Relaxed structures from a DFT study of these cases:
- bulk wurtzite Al0.67Sc0.33N; ordered alloy with zigzag chains of the rarer cation, stress-free
- bulk rock-salt NbN; stress-free
- a shorted capacitor of wurtzite Al0.67Sc0.33N (0001) between Nb-ended NbN(111) electrodes; 8 cation planes thick, ordered alloy with zigzag chains of the rarer cation, rock-salt NbN strained to fit the film, abrupt single-domain model

They can include metastable forms, forms that only their symmetry keeps from distorting, and reference structures, such as a clean host or a free molecule. Many lattices were held, and may come from another functional. Learned potentials proposed many of the starting structures, and made any amorphous part.

An electrode's bulk crystal (NbN), relaxed in r2SCAN+rVV10 with the lattice free:
{"group": "Fm-3m", "cell": {"a": 4.403}, "sites": [["N", "4b", 0, 0, 0.5], ["Nb", "4a", 0, 0, 0]]}

A periodic stack of film and electrode (16 Al, 33 N, 12 Nb and 8 Sc atoms), relaxed in r2SCAN+rVV10 with its third lattice vector free:
69
Lattice="5.6364 0 0 -2.8182 4.9051 0 1.0499 1.6894 29.2416" pbc="T T T"
N 2.941 1.796 1.842
N 0.122 3.139 1.848
N 2.715 4.921 2.1
Al 4.715 1.702 2.444
Al 1.899 3.233 2.442
Sc -0.831 4.921 2.354
N 4.633 1.807 4.327
N 1.815 3.128 4.326
N -0.757 4.92 4.539
Sc 2.778 4.92 4.785
Al 2.862 1.7 4.919
Al 0.044 3.236 4.92
N 2.94 1.804 6.8
N 0.122 3.135 6.803
N 2.7 4.922 6.991
Sc -0.845 4.923 7.261
Al 4.714 1.696 7.384
Al 1.899 3.242 7.385
N 4.636 1.8 9.269
N 1.823 3.139 9.27
N -0.763 4.925 9.453
Sc 2.788 4.923 9.736
Al 0.041 3.246 9.839
Al 2.859 1.694 9.853
N 2.934 1.791 11.747
N 0.115 3.145 11.717
N 2.709 4.92 11.929
Sc -0.845 4.91 12.232
Al 4.726 1.701 12.306
Al 1.886 3.245 12.305
N 4.656 1.814 14.186
N 1.797 3.143 14.186
N -0.763 4.913 14.453
Al 2.872 1.722 14.728
Sc 2.754 4.922 14.698
Al 0.051 3.226 14.838
N 2.98 1.861 16.571
N 0.152 3.142 16.783
N 2.697 4.944 16.859
Sc -0.826 4.999 16.996
Al 4.678 1.693 17.291
Al 1.976 3.238 17.283
Nb 2.86 4.918 19.332
Nb 0.036 3.31 19.37
Nb 2.83 1.679 19.662
N 0.851 1.667 20.541
N 3.879 3.456 20.633
N 1.057 4.836 20.636
Nb 4.698 1.68 21.687
Nb 1.98 3.163 21.803
Nb -0.854 5.108 21.857
N 0.073 3.372 23.023
N 2.858 4.9 23.02
N 3.126 1.71 23.137
Nb 1.125 1.672 24.054
Nb 3.926 3.363 24.401
Nb 1.103 4.957 24.411
N 4.92 1.704 25.441
N 2.002 3.24 25.494
N -0.811 5.057 25.516
Nb 2.944 1.717 26.596
Nb 0.175 3.273 26.566
Nb 3.001 5.025 26.559
N 0.054 3.503 28.628
N 2.868 4.815 28.634
N 3.121 1.701 28.807
Sc 6.666 1.703 29.123
Al 3.911 3.37 29.19
Al 1.095 4.943 29.201
